Relaxed point defects in BaAg2SnS4 (P3121)

Each is one defect in a periodic cell, named by the atoms that it adds and removes. Nearby atoms may have rearranged, and its site needn't be the most stable one. Unless it was free, the lattice is the bulk crystal's, which may come from another functional.

One S vacancy (Ag18Ba9S35Sn9, charge +2), relaxed in r2SCAN:
71
Lattice="9.9336 5.7352 0 0 11.4704 0 0 0 16.5055" pbc="T T T"
S 1.693 8.517 0.744
S 5.289 14.281 0.753
Ag 9.072 11.721 1.206
Ag 2.07 10.775 1.579
Ag 5.113 4.987 1.755
S 4.662 10.872 2.627
S 1.538 1.4 2.705
S 1.318 5.155 2.72
S 7.846 5.26 2.672
S 4.692 7.113 2.787
Sn 2.289 7.362 2.769
Sn 5.707 13.031 2.764
S 8.089 12.865 3.018
Sn 9.209 7.062 3.28
Ag 2.945 3.748 3.823
Ag 5.961 9.183 3.844
Ag 9.321 15.159 3.84
S 1.532 8.544 4.7
S 8.179 8.556 4.725
S 4.902 14.136 4.729
Ba 6.127 5.712 5.62
Ba 3.028 11.471 5.555
Ba 9.625 11.536 5.602
S 1.611 3.058 6.262
S 4.9 8.777 6.282
S 8.19 14.573 6.28
Ag 2.844 7.83 7.145
Ag 9.566 7.799 7.222
Ag 6.238 13.5 7.201
S 4.794 4.32 8.227
S 1.494 10.08 8.167
S 8.119 10.083 8.189
Sn 2.388 4.14 8.272
S 1.379 6.331 8.335
S 7.976 6.353 8.307
Sn 5.719 9.874 8.271
S 4.688 12.053 8.334
Sn 9.023 15.649 8.259
Ag 2.009 12.121 9.347
Ag 8.629 12.149 9.349
Ag 5.302 6.371 9.391
S 1.843 2.894 10.243
S 5.151 8.631 10.236
S 8.472 14.402 10.235
Ba 1.838 8.288 10.955
Ba 8.475 8.305 10.978
Ba 5.177 14.026 10.999
S 6.546 5.637 11.817
S 3.18 11.332 11.775
S 9.829 11.301 11.761
Ag 1.788 4.298 12.647
Ag 5.038 10.042 12.643
Ag 8.4 15.811 12.662
S 3.688 7.696 13.655
Sn 1.826 11.431 13.735
Sn 8.431 11.381 13.691
S 7.147 13.408 13.749
S 0.468 1.952 13.76
S 3.869 3.748 13.788
Sn 5.147 5.787 13.751
S 0.486 9.429 13.822
S 7.06 9.419 13.813
Ag 8.331 6.978 14.696
Ag 5.094 12.747 14.802
Ag 1.682 7.085 14.879
S 0.008 5.437 15.582
S 3.181 11.607 15.72
S 6.436 6.029 15.802
Ba 2.122 3.14 16.406
Ba 4.881 8.925 16.417
Ba 8.408 14.9 16.424

One S vacancy (Ag18Ba9S35Sn9, charge -2), loosely relaxed in r2SCAN:
71
Lattice="9.9336 5.7352 0 0 11.4704 0 0 0 16.5055" pbc="T T T"
S 1.775 8.596 0.802
S 5.25 14.255 0.76
Ag 1.959 10.942 1.503
Ag 5.424 5.045 1.697
Ag 8.82 10.36 1.653
Sn 8.965 7.707 2.475
S 8.057 5.351 2.552
S 1.386 5.163 2.745
S 4.788 7.155 2.735
S 4.696 10.873 2.692
Sn 5.798 13.016 2.739
S 1.462 1.449 2.812
Sn 2.383 7.364 2.763
S 8.174 12.68 2.774
Ag 9.432 15.191 3.693
Ag 2.905 3.567 3.766
Ag 6.306 9.463 3.838
S 1.534 8.487 4.698
S 4.99 14.165 4.682
S 8.287 8.421 4.76
Ba 6.414 5.819 5.396
Ba 2.948 11.508 5.444
Ba 9.567 11.441 5.522
S 8.226 14.547 6.214
S 1.664 3.093 6.274
S 4.927 8.781 6.252
Ag 2.867 7.834 7.11
Ag 9.564 7.82 7.139
Ag 6.219 13.519 7.12
S 1.505 10.09 8.123
S 4.865 4.326 8.216
S 8.136 10.037 8.238
Sn 9.04 15.624 8.202
Sn 2.459 4.17 8.27
S 1.395 6.34 8.312
S 8.045 6.346 8.314
Sn 5.727 9.828 8.266
S 4.715 12.027 8.28
Ag 5.44 6.336 9.444
Ag 2.063 12.112 9.361
Ag 8.692 12.062 9.435
S 1.871 2.926 10.232
S 8.468 14.367 10.158
S 5.2 8.61 10.266
Ba 1.846 8.344 11.08
Ba 8.505 8.325 11.133
Ba 5.166 13.896 11.06
S 2.99 11.344 11.733
S 9.848 11.435 11.819
S 6.701 5.54 11.864
Ag 1.9 4.458 12.624
Ag 4.856 10.338 12.744
Ag 8.3 15.305 12.717
Sn 1.254 11.593 13.607
S 3.69 7.541 13.724
S 7.114 13.094 13.696
S 3.932 3.728 13.782
Sn 5.277 5.734 13.774
S 6.762 9.444 13.811
S 0.495 9.164 13.862
Sn 8.618 11.047 13.91
S 0.053 3.039 14.038
Ag 4.962 12.636 14.708
Ag 1.626 6.961 14.91
Ag 8.312 7.385 15.045
S 2.921 11.686 15.59
S 6.568 5.939 15.81
S 9.633 11.636 16.047
Ba 4.799 9.065 16.372
Ba 8.437 14.623 16.42
Ba 2.043 3.198 16.486

One S vacancy (Ag18Ba9S35Sn9, charge +1, atomic moments summing to 0.6 μB), loosely relaxed in r2SCAN:
71
Lattice="9.9336 5.7352 0 0 11.4704 0 0 0 16.5055" pbc="T T T"
Ba 2.106 3.098 0.006
Ba 8.403 14.865 0.032
S 1.738 8.525 0.786
S 5.251 14.261 0.769
Ag 9.008 11.557 1.24
Ag 1.909 10.777 1.697
Ag 5.265 4.987 1.787
Sn 8.954 7.49 2.603
S 1.459 1.425 2.75
S 1.335 5.13 2.676
S 7.97 5.239 2.691
S 4.642 10.837 2.682
S 4.763 7.125 2.779
Sn 2.36 7.306 2.776
Sn 5.687 13.007 2.773
S 8.076 12.837 3.005
Ag 2.856 3.625 3.806
Ag 9.457 15.175 3.821
Ag 6.197 9.376 3.861
S 1.564 8.438 4.721
S 8.273 8.462 4.721
S 4.885 14.14 4.72
Ba 6.284 5.768 5.516
Ba 2.931 11.478 5.519
Ba 9.59 11.464 5.556
S 1.597 3.068 6.277
S 4.895 8.8 6.27
S 8.217 14.551 6.274
Ag 2.872 7.794 7.148
Ag 9.506 7.805 7.137
Ag 6.213 13.52 7.15
S 4.807 4.343 8.201
S 1.477 10.087 8.187
S 8.101 10.097 8.207
Sn 2.406 4.147 8.272
S 1.363 6.325 8.335
S 7.984 6.355 8.318
Sn 5.697 9.886 8.258
S 4.675 12.069 8.317
Sn 9.007 15.639 8.259
Ag 1.994 12.136 9.35
Ag 5.298 6.401 9.359
Ag 8.6 12.159 9.366
S 5.145 8.648 10.242
S 1.849 2.905 10.253
S 8.465 14.411 10.256
Ba 1.825 8.305 10.976
Ba 8.466 8.315 10.966
Ba 5.176 14.045 10.982
S 6.532 5.654 11.818
S 3.193 11.344 11.789
S 9.818 11.304 11.796
Ag 1.777 4.312 12.694
Ag 5.042 10.036 12.675
Ag 8.369 15.821 12.7
S 3.685 7.683 13.684
Sn 8.426 11.387 13.732
S 0.471 1.944 13.764
S 3.856 3.73 13.808
Sn 5.139 5.769 13.758
S 0.468 9.437 13.84
S 7.069 9.412 13.835
Sn 1.833 11.422 13.752
S 7.155 13.421 13.773
Ag 8.34 6.904 14.666
Ag 5.103 12.728 14.814
Ag 1.67 7.095 14.921
S 0.003 5.447 15.627
S 3.19 11.586 15.731
S 6.432 6.012 15.789
Ba 4.913 8.919 16.462

One Ag vacancy (Ag17Ba9S36Sn9, charge -1), loosely relaxed in r2SCAN:
71
Lattice="9.9336 5.7352 0 0 11.4704 0 0 0 16.5055" pbc="T T T"
Ba 1.836 3.17 0.022
Ba 5.134 8.901 0.005
Ba 8.448 14.631 0.01
S 1.86 8.545 0.771
S 8.483 8.54 0.77
S 5.179 14.283 0.772
Ag 5.279 5.05 1.694
Ag 1.958 10.781 1.691
Ag 8.599 10.779 1.692
S 7.974 5.147 2.684
S 1.368 5.154 2.684
S 4.661 10.89 2.718
S 1.489 1.39 2.809
S 4.804 7.126 2.823
Sn 2.399 7.324 2.768
Sn 9.018 7.32 2.77
S 8.099 12.844 2.835
Sn 5.693 13.067 2.775
Ag 6.274 9.439 3.795
Ag 9.482 15.136 3.863
Ag 2.767 3.69 4.047
S 1.602 8.435 4.729
S 8.246 8.415 4.74
S 4.907 14.185 4.736
Ba 9.606 11.39 5.549
Ba 6.337 5.788 5.561
Ba 2.907 11.533 5.557
S 4.884 8.844 6.246
S 1.476 3.032 6.301
S 8.237 14.528 6.297
Ag 2.905 7.791 7.167
Ag 6.193 13.545 7.157
Sn 2.365 4.131 8.186
S 4.781 4.353 8.16
Sn 5.696 9.896 8.243
S 1.47 10.08 8.216
S 8.089 10.072 8.189
S 1.371 6.336 8.326
S 8.061 6.414 8.265
S 4.674 12.081 8.336
Sn 8.979 15.701 8.27
Ag 5.509 6.393 9.265
Ag 8.53 12.15 9.306
Ag 1.972 12.142 9.357
S 1.876 2.932 10.225
S 5.151 8.629 10.209
S 8.449 14.385 10.227
Ba 8.504 8.274 10.904
Ba 1.833 8.302 10.958
Ba 5.134 14.073 10.967
S 6.507 5.609 11.791
S 3.208 11.349 11.788
S 9.811 11.351 11.777
Ag 5.074 10.043 12.631
Ag 1.744 4.336 12.659
Ag 8.373 15.793 12.661
S 0.457 1.972 13.68
S 3.759 7.711 13.686
Sn 1.838 11.466 13.744
Sn 8.447 11.466 13.74
S 7.065 13.445 13.686
S 3.788 3.742 13.815
Sn 5.141 5.734 13.751
S 0.485 9.472 13.807
S 7.115 9.461 13.792
Ag 1.736 7.091 14.843
Ag 8.364 7.088 14.833
Ag 5.044 12.829 14.844
S 6.47 5.886 15.742
S 3.153 11.619 15.745
S 9.772 11.619 15.738

One Ba vacancy (Ag18Ba8S36Sn9, charge -2), relaxed in r2SCAN:
71
Lattice="9.9336 5.7352 0 0 11.4704 0 0 0 16.5055" pbc="T T T"
Ba 5.13 8.886 0.037
Ba 8.459 14.626 0.038
S 8.42 8.577 0.738
S 5.201 14.264 0.741
S 1.86 8.517 0.811
Ag 5.301 5.009 1.708
Ag 8.669 10.809 1.681
Ag 2.06 10.694 1.886
S 1.364 5.036 2.638
S 4.736 10.858 2.55
S 1.485 1.423 2.679
S 8.023 5.157 2.656
Sn 9.041 7.346 2.712
S 4.775 7.072 2.833
Sn 2.365 7.212 2.769
S 8.113 12.873 2.808
Sn 5.692 13.029 2.76
Ag 2.799 3.446 3.909
Ag 9.538 15.171 3.877
Ag 6.049 9.41 3.997
S 5.046 14.323 4.648
S 1.542 8.246 4.736
S 8.224 8.433 4.683
Ba 6.366 5.736 5.497
Ba 9.528 11.48 5.501
S 1.522 3.25 6.249
S 5.045 8.617 6.344
S 8.227 14.524 6.298
Ag 6.101 13.536 7.041
Ag 9.535 7.785 7.108
Ag 2.808 7.997 7.072
Sn 2.362 4.254 8.225
S 4.776 4.387 8.169
Sn 5.68 9.915 8.239
S 8.102 10.073 8.205
S 8.03 6.332 8.335
S 1.488 10.046 8.305
Sn 9.043 15.606 8.281
S 1.372 6.441 8.368
S 4.725 12.092 8.422
Ag 2.042 12.228 9.149
Ag 5.311 6.446 9.302
Ag 8.658 12.136 9.33
S 1.838 2.946 10.184
S 5.175 8.67 10.252
S 8.407 14.373 10.255
Ba 8.463 8.315 10.95
Ba 5.134 14.05 10.95
Ba 1.849 8.318 11.006
S 6.514 5.618 11.778
S 9.827 11.346 11.781
S 3.171 11.363 11.762
Ag 1.757 4.297 12.621
Ag 5.041 10.11 12.668
Ag 8.361 15.777 12.663
S 0.443 1.967 13.657
Sn 5.152 5.734 13.744
S 3.775 7.714 13.696
Sn 1.844 11.472 13.746
Sn 8.459 11.474 13.742
S 7.054 13.433 13.683
S 3.803 3.739 13.785
S 0.477 9.487 13.825
S 7.095 9.49 13.79
Ag 8.353 7.133 14.846
Ag 5.037 12.795 14.848
Ag 1.75 7.146 14.876
S 6.482 5.875 15.731
S 3.138 11.603 15.749
S 9.795 11.627 15.724
Ba 1.838 3.159 16.486

One Ba vacancy (Ag18Ba8S36Sn9, charge -1, atomic moments summing to 0.8 μB), relaxed in r2SCAN:
71
Lattice="9.9336 5.7352 0 0 11.4704 0 0 0 16.5055" pbc="T T T"
Ba 5.135 8.878 0.031
Ba 8.45 14.63 0.02
S 5.192 14.247 0.742
S 1.867 8.517 0.828
S 8.417 8.573 0.754
Ag 5.312 4.994 1.704
Ag 8.692 10.821 1.663
Ag 2.035 10.691 1.893
S 4.738 10.849 2.556
S 1.491 1.421 2.694
S 1.365 5.039 2.662
S 8.032 5.147 2.668
Sn 9.043 7.342 2.725
S 4.793 7.056 2.841
Sn 2.387 7.205 2.782
S 8.118 12.875 2.815
Sn 5.697 13.021 2.764
Ag 9.573 15.147 3.839
Ag 2.804 3.434 3.907
Ag 6.038 9.405 4.013
S 5.056 14.337 4.646
S 1.564 8.261 4.745
S 8.222 8.437 4.697
Ba 6.364 5.739 5.508
Ba 9.526 11.479 5.516
S 1.532 3.236 6.239
S 5.042 8.621 6.339
S 8.234 14.529 6.274
Ag 6.109 13.542 7.024
Ag 9.554 7.781 7.108
Ag 2.819 7.989 7.085
Sn 2.368 4.253 8.219
S 4.781 4.4 8.163
Sn 5.684 9.929 8.235
S 8.104 10.074 8.2
S 8.035 6.336 8.328
S 1.492 10.049 8.285
Sn 9.045 15.609 8.269
S 1.368 6.436 8.356
S 4.722 12.105 8.4
Ag 2.032 12.226 9.146
Ag 5.307 6.462 9.301
Ag 8.657 12.139 9.33
S 1.835 2.945 10.174
S 5.163 8.687 10.246
S 8.403 14.379 10.241
Ba 5.132 14.056 10.948
Ba 1.843 8.322 11.005
Ba 8.459 8.319 10.956
S 6.507 5.63 11.776
S 3.165 11.373 11.77
S 9.826 11.351 11.778
Ag 1.751 4.298 12.623
Ag 5.035 10.124 12.679
Ag 8.349 15.781 12.66
S 0.433 1.969 13.666
Sn 5.14 5.73 13.741
S 3.772 7.716 13.697
Sn 8.456 11.476 13.738
S 7.046 13.431 13.688
S 3.797 3.732 13.785
S 0.467 9.486 13.821
S 7.09 9.492 13.793
Sn 1.829 11.472 13.752
Ag 5.027 12.775 14.847
Ag 1.75 7.148 14.879
Ag 8.342 7.126 14.853
S 6.471 5.868 15.736
S 9.798 11.63 15.724
S 3.125 11.594 15.762
Ba 1.831 3.158 16.48

One Sn vacancy (Ag18Ba9S36Sn8, charge -4), relaxed in r2SCAN:
71
Lattice="9.9336 5.7352 0 0 11.4704 0 0 0 16.5055" pbc="T T T"
S 8.517 8.457 0.756
S 5.156 14.24 0.777
S 1.808 8.498 0.86
Ag 2.313 10.884 1.45
Ag 5.25 5.031 1.644
Ag 8.724 10.768 1.563
S 7.969 5.115 2.7
Sn 9.06 7.266 2.739
Sn 5.748 13.04 2.743
S 1.518 1.291 2.834
S 1.295 5.142 2.8
Sn 2.382 7.285 2.805
S 4.715 10.861 2.83
S 8.139 12.786 2.839
S 4.795 7.075 2.866
Ag 2.913 3.579 3.666
Ag 9.532 15.085 3.765
Ag 6.277 9.365 3.86
S 8.285 8.367 4.734
S 4.945 14.194 4.693
S 1.621 8.441 4.771
Ba 6.314 5.747 5.509
Ba 2.962 11.485 5.518
Ba 9.582 11.489 5.529
S 1.613 3.066 6.23
S 4.947 8.791 6.295
S 8.273 14.59 6.26
Ag 6.266 13.566 7.096
Ag 9.556 7.829 7.208
Ag 2.923 7.865 7.259
S 4.794 4.375 8.135
Sn 2.381 4.19 8.215
S 8.135 10.138 8.192
S 1.512 10.157 8.183
S 4.736 12.099 8.209
S 1.337 6.361 8.266
S 7.994 6.371 8.316
Sn 5.739 9.901 8.28
Sn 9.054 15.67 8.271
Ag 5.243 6.425 9.345
Ag 8.732 12.151 9.469
Ag 2.291 12.035 9.581
S 1.79 2.96 10.148
S 5.135 8.678 10.227
S 8.471 14.47 10.239
Ba 8.462 8.326 11.106
Ba 5.043 14.004 11.068
Ba 1.793 8.932 11.468
S 6.413 5.595 11.779
S 9.821 11.453 11.808
S 3.236 11.648 11.861
Ag 5.069 10.429 12.691
Ag 1.469 4.018 12.762
Ag 8.33 15.94 12.803
S 0.347 1.847 13.415
Sn 8.413 11.485 13.741
S 6.976 13.422 13.692
S 3.725 3.735 13.762
Sn 5.042 5.724 13.755
S 3.696 7.694 13.763
S 7.022 9.52 13.757
S 0.335 9.626 14.063
Ag 8.377 6.908 14.659
Ag 1.449 7.468 14.767
Ag 5.033 12.507 14.77
S 6.43 5.898 15.718
S 3.253 11.27 15.671
S 9.746 11.549 15.724
Ba 1.8 2.475 16.037
Ba 5.071 8.931 16.424
Ba 8.45 14.6 16.382

One Sn vacancy (Ag18Ba9S36Sn8, charge -3, atomic moments summing to 0.7 μB), relaxed in r2SCAN:
71
Lattice="9.9336 5.7352 0 0 11.4704 0 0 0 16.5055" pbc="T T T"
S 8.51 8.472 0.736
S 5.16 14.219 0.739
S 1.816 8.504 0.843
Ag 2.282 10.868 1.459
Ag 5.234 5.002 1.633
Ag 8.737 10.781 1.552
S 7.975 5.119 2.687
Sn 9.055 7.274 2.723
Sn 5.744 13.031 2.725
S 1.519 1.308 2.807
S 1.312 5.143 2.762
S 4.803 7.062 2.84
Sn 2.396 7.287 2.799
S 4.71 10.852 2.796
S 8.136 12.788 2.829
Ag 2.918 3.6 3.682
Ag 9.529 15.088 3.776
Ag 6.252 9.349 3.861
S 8.286 8.377 4.718
S 4.947 14.177 4.681
S 1.63 8.441 4.763
Ba 6.313 5.745 5.506
Ba 2.967 11.488 5.516
Ba 9.603 11.49 5.524
S 1.62 3.069 6.239
S 4.948 8.801 6.31
S 8.282 14.59 6.27
Ag 6.26 13.583 7.098
Ag 9.547 7.829 7.188
Ag 2.928 7.86 7.265
Sn 2.391 4.187 8.226
S 4.8 4.397 8.161
S 8.141 10.14 8.206
S 1.519 10.154 8.208
S 4.738 12.112 8.228
S 1.353 6.359 8.297
S 7.998 6.37 8.322
Sn 5.745 9.917 8.288
Sn 9.057 15.67 8.281
Ag 5.234 6.46 9.36
Ag 8.743 12.15 9.476
Ag 2.311 12.021 9.621
S 1.805 2.943 10.165
S 5.14 8.714 10.261
S 8.476 14.462 10.258
Ba 5.053 14.024 11.045
Ba 8.472 8.315 11.063
Ba 1.789 8.855 11.404
S 6.423 5.599 11.791
S 9.858 11.449 11.815
S 3.205 11.633 11.922
Ag 1.472 3.964 12.737
Ag 5.03 10.361 12.729
Ag 8.294 15.889 12.824
S 0.347 1.853 13.462
S 3.702 7.7 13.75
Sn 8.451 11.477 13.743
S 6.984 13.404 13.692
S 3.732 3.727 13.767
Sn 5.045 5.722 13.755
S 7.045 9.511 13.765
S 0.328 9.617 14.04
Ag 4.924 12.508 14.595
Ag 8.332 6.985 14.668
Ag 1.454 7.507 14.778
S 6.425 5.894 15.719
S 3.206 11.293 15.66
S 9.787 11.544 15.721
Ba 1.806 2.58 16.112
Ba 5.07 8.915 16.441
Ba 8.442 14.599 16.435

One interstitial S atom (Ag18Ba9S37Sn9, charge -2), loosely relaxed in r2SCAN:
73
Lattice="9.9336 5.7352 0 0 11.4704 0 0 0 16.5055" pbc="T T T"
Ba 1.687 3.163 0.017
Ba 5.121 9.058 0.089
Ba 8.285 14.403 0.069
S 6.551 11.761 0.257
S 1.77 8.54 0.817
S 8.493 8.461 0.797
S 4.753 3.043 0.966
Ag 5.339 5.257 1.712
Ag 1.903 10.81 1.678
Ag 8.527 10.759 1.664
Sn 5.731 12.809 2.453
S 7.922 5.098 2.718
S 1.378 5.165 2.803
Sn 8.999 7.249 2.785
Sn 2.367 7.362 2.815
S 1.451 1.379 2.897
S 4.778 7.252 2.909
S 4.462 10.795 2.932
S 8.139 12.836 3.052
Ag 3.314 3.823 3.376
Ag 6.245 9.464 3.866
Ag 9.395 15.049 3.903
S 5 14.035 4.57
S 8.2 8.361 4.761
S 1.586 8.484 4.786
Ba 6.218 5.66 5.459
Ba 9.575 11.463 5.524
Ba 2.932 11.58 5.55
S 1.59 3.101 6.27
S 4.893 8.788 6.32
S 8.191 14.518 6.323
Ag 6.038 13.561 6.985
Ag 2.848 7.811 7.17
Ag 9.577 7.765 7.205
S 4.764 4.366 8.203
S 8.071 10.099 8.213
Sn 2.357 4.161 8.267
S 7.964 6.357 8.314
Sn 5.664 9.905 8.281
S 1.446 10.083 8.252
Sn 8.971 15.628 8.285
S 1.341 6.349 8.366
S 4.652 12.096 8.362
Ag 5.262 6.435 9.353
Ag 8.578 12.144 9.393
Ag 1.934 12.172 9.354
S 1.808 2.94 10.259
S 5.108 8.678 10.267
S 8.409 14.402 10.262
Ba 8.4 8.339 11.004
Ba 5.1 14.054 11.018
Ba 1.783 8.319 11.061
S 6.45 5.647 11.783
S 3.108 11.371 11.807
S 9.758 11.376 11.798
Ag 1.682 4.388 12.718
Ag 4.991 10.16 12.721
Ag 8.263 15.781 12.709
S 0.341 2.002 13.606
S 7.013 13.482 13.58
S 3.773 7.781 13.683
S 3.753 3.768 13.785
Sn 5.098 5.766 13.769
S 0.403 9.473 13.811
S 7.063 9.488 13.754
Sn 1.708 11.491 13.762
Sn 8.378 11.5 13.784
Ag 1.772 7.156 14.846
Ag 8.308 7.111 14.867
Ag 4.999 12.969 15.037
S 9.869 11.595 15.668
S 6.44 5.847 15.75
S 2.96 11.716 15.761

One interstitial S atom (Ag18Ba9S37Sn9, charge -1, atomic moments summing to 0.8 μB), loosely relaxed in r2SCAN:
73
Lattice="9.9336 5.7352 0 0 11.4704 0 0 0 16.5055" pbc="T T T"
Ba 8.357 14.472 0.045
Ba 5.098 9.022 0.066
S 6.593 11.794 0.264
S 1.757 8.537 0.774
S 8.44 8.572 0.801
S 4.755 3.013 0.951
Ag 1.874 10.799 1.65
Ag 5.322 5.225 1.714
Ag 8.613 10.881 1.676
Sn 5.701 12.833 2.497
S 1.302 5.141 2.725
S 7.912 5.152 2.686
S 1.418 1.388 2.835
Sn 2.305 7.349 2.78
Sn 8.965 7.315 2.77
S 4.706 7.216 2.903
S 4.441 10.801 2.889
S 8.121 12.869 3.015
Ag 3.199 3.763 3.41
Ag 6.174 9.437 3.883
Ag 9.416 15.128 3.866
S 4.983 14.082 4.573
S 1.542 8.446 4.767
S 8.178 8.403 4.753
Ba 6.212 5.695 5.485
Ba 2.907 11.579 5.547
Ba 9.557 11.471 5.558
S 1.595 3.113 6.264
S 4.87 8.79 6.312
S 8.181 14.537 6.303
Ag 6.052 13.573 7.009
Ag 2.84 7.814 7.184
Ag 9.564 7.785 7.198
S 4.769 4.356 8.206
S 1.444 10.087 8.241
S 8.072 10.092 8.213
Sn 2.362 4.168 8.271
S 7.966 6.356 8.316
Sn 5.664 9.899 8.276
S 4.652 12.092 8.349
Sn 8.967 15.625 8.281
S 1.333 6.349 8.372
Ag 5.284 6.417 9.363
Ag 8.593 12.136 9.396
Ag 1.945 12.164 9.363
S 1.819 2.94 10.264
S 5.115 8.662 10.261
S 8.422 14.394 10.264
Ba 1.792 8.31 11.048
Ba 8.417 8.332 11.009
Ba 5.122 14.044 11.006
S 6.481 5.617 11.806
S 3.148 11.361 11.816
S 9.76 11.371 11.812
Ag 1.679 4.356 12.733
Ag 5.006 10.083 12.691
Ag 8.307 15.763 12.727
S 7.024 13.465 13.628
S 0.368 1.971 13.657
S 3.792 7.731 13.684
S 3.765 3.728 13.814
Sn 5.128 5.729 13.781
S 0.447 9.466 13.836
S 7.069 9.458 13.778
Sn 1.767 11.474 13.771
Sn 8.382 11.471 13.791
Ag 1.782 7.091 14.803
Ag 8.307 7.119 14.897
Ag 5.047 13.126 15.138
S 9.87 11.59 15.671
S 6.449 5.837 15.779
S 3.056 11.693 15.761
Ba 1.67 3.144 16.49

One interstitial Ag atom (Ag19Ba9S36Sn9, charge +1), loosely relaxed in r2SCAN:
73
Lattice="9.9336 5.7352 0 0 11.4704 0 0 0 16.5055" pbc="T T T"
S 8.395 8.513 0.756
S 1.878 8.554 0.759
S 5.248 14.381 0.802
Ag 5.966 5.447 1.444
Ag 8.562 10.771 1.635
Ag 1.98 10.804 1.656
Ag 3.644 4.253 2.009
S 1.444 5.151 2.647
S 8.103 5.159 2.747
S 4.666 10.94 2.655
S 1.515 1.442 2.752
Sn 2.422 7.38 2.767
Sn 9.058 7.371 2.762
S 8.16 12.832 2.829
Sn 5.758 13.078 2.779
S 4.814 7.14 2.85
Ag 6.167 9.43 3.81
Ag 9.529 15.054 3.892
Ag 2.527 3.517 4.332
S 8.224 8.474 4.71
S 4.902 14.221 4.698
S 1.648 8.394 4.778
Ba 6.275 5.733 5.519
Ba 2.972 11.424 5.506
Ba 9.555 11.483 5.558
S 4.919 8.784 6.259
S 8.211 14.502 6.263
S 1.508 2.922 6.46
Ag 6.175 13.508 7.111
Ag 2.946 7.744 7.208
Ag 9.292 7.802 7.159
S 4.769 4.315 8.169
Sn 5.675 9.889 8.25
S 1.466 10.068 8.168
S 8.08 10.09 8.182
Sn 2.382 4.143 8.347
S 1.349 6.317 8.324
S 7.884 6.268 8.342
S 4.643 12.064 8.29
Sn 8.999 15.601 8.251
Ag 5.217 6.393 9.319
Ag 1.959 12.117 9.348
Ag 8.586 12.127 9.362
S 5.121 8.636 10.216
S 8.452 14.373 10.235
S 1.812 2.881 10.287
Ba 8.404 8.294 10.95
Ba 1.814 8.298 10.978
Ba 5.144 14.019 10.985
S 6.468 5.592 11.722
S 3.213 11.312 11.739
S 9.778 11.354 11.775
Ag 1.732 4.37 12.637
Ag 5.063 10.034 12.634
Ag 8.335 15.805 12.66
S 0.454 1.935 13.504
Sn 5.094 5.719 13.669
S 3.743 7.71 13.686
Sn 1.837 11.427 13.684
Sn 8.415 11.484 13.735
S 7.045 13.464 13.717
S 3.756 3.731 13.799
S 0.466 9.454 13.781
S 7.089 9.476 13.811
Ag 8.382 7.177 14.714
Ag 1.719 7.058 14.816
Ag 5.002 12.863 14.847
S 6.569 5.856 15.569
S 3.105 11.646 15.713
S 9.751 11.615 15.731
Ba 1.559 3.075 16.254
Ba 5.115 8.934 16.467
Ba 8.543 14.631 16.479

One interstitial Ba atom (Ag18Ba10S36Sn9, charge +2), loosely relaxed in r2SCAN:
73
Lattice="9.9336 5.7352 0 0 11.4704 0 0 0 16.5055" pbc="T T T"
Ba 1.989 3.487 0.043
Ba 8.154 14.099 0.015
S 1.68 8.609 0.823
S 5.103 14.253 0.835
S 8.45 8.565 0.851
Ag 5.381 5.082 1.608
Ag 8.622 10.812 1.746
Ag 2.25 10.658 2.071
S 1.444 1.417 2.727
S 1.291 5.181 2.735
S 7.99 5.22 2.658
S 4.692 10.847 2.722
S 4.741 7.118 2.764
Sn 2.335 7.349 2.775
Sn 8.972 7.451 2.934
S 8.041 12.835 2.928
Sn 5.64 13.055 2.851
Ag 9.452 15.167 3.849
Ag 2.792 3.683 3.896
Ag 6.051 9.252 3.937
S 1.578 8.483 4.742
S 4.839 14.183 4.781
S 8.168 8.482 4.882
Ba 6.207 5.726 5.544
Ba 2.927 11.497 5.596
Ba 9.576 11.538 5.575
S 1.571 3.078 6.308
S 4.828 8.768 6.301
S 8.187 14.549 6.285
Ag 9.55 7.744 7.224
Ag 2.822 7.774 7.188
Ag 6.201 13.505 7.183
S 8.051 10.118 8.132
S 4.79 4.347 8.216
S 1.456 10.061 8.227
Sn 2.388 4.169 8.282
S 7.941 6.341 8.332
Sn 5.648 9.893 8.253
S 4.634 12.077 8.332
Sn 8.987 15.642 8.264
S 1.322 6.328 8.382
Ag 5.258 6.417 9.34
Ag 8.537 12.144 9.337
Ag 1.89 12.169 9.288
S 5.149 8.648 10.24
S 8.429 14.384 10.241
S 1.843 2.904 10.251
Ba 8.495 8.422 10.825
Ba 1.82 8.264 11.011
Ba 5.122 14.02 10.96
S 3.203 11.294 11.708
S 9.83 11.332 11.76
S 6.48 5.633 11.85
Ag 8.313 15.58 12.622
Ag 1.695 4.227 12.673
Ag 5.051 10.02 12.65
S 7.008 13.307 13.64
Ag 8.008 6.749 13.696
Sn 8.444 11.356 13.693
Sn 1.889 11.508 13.652
S 0.381 1.935 13.809
S 3.762 3.682 13.815
Sn 5.051 5.698 13.797
S 3.705 7.689 13.761
S 7.087 9.381 13.782
S 0.435 9.557 13.92
Ag 1.641 7.175 14.903
Ag 4.976 12.822 14.86
S 6.553 5.825 15.693
S 9.747 11.531 15.714
S 3.053 11.65 15.766
Ba 9.776 5.88 16.463
Ba 5.14 8.867 16.496
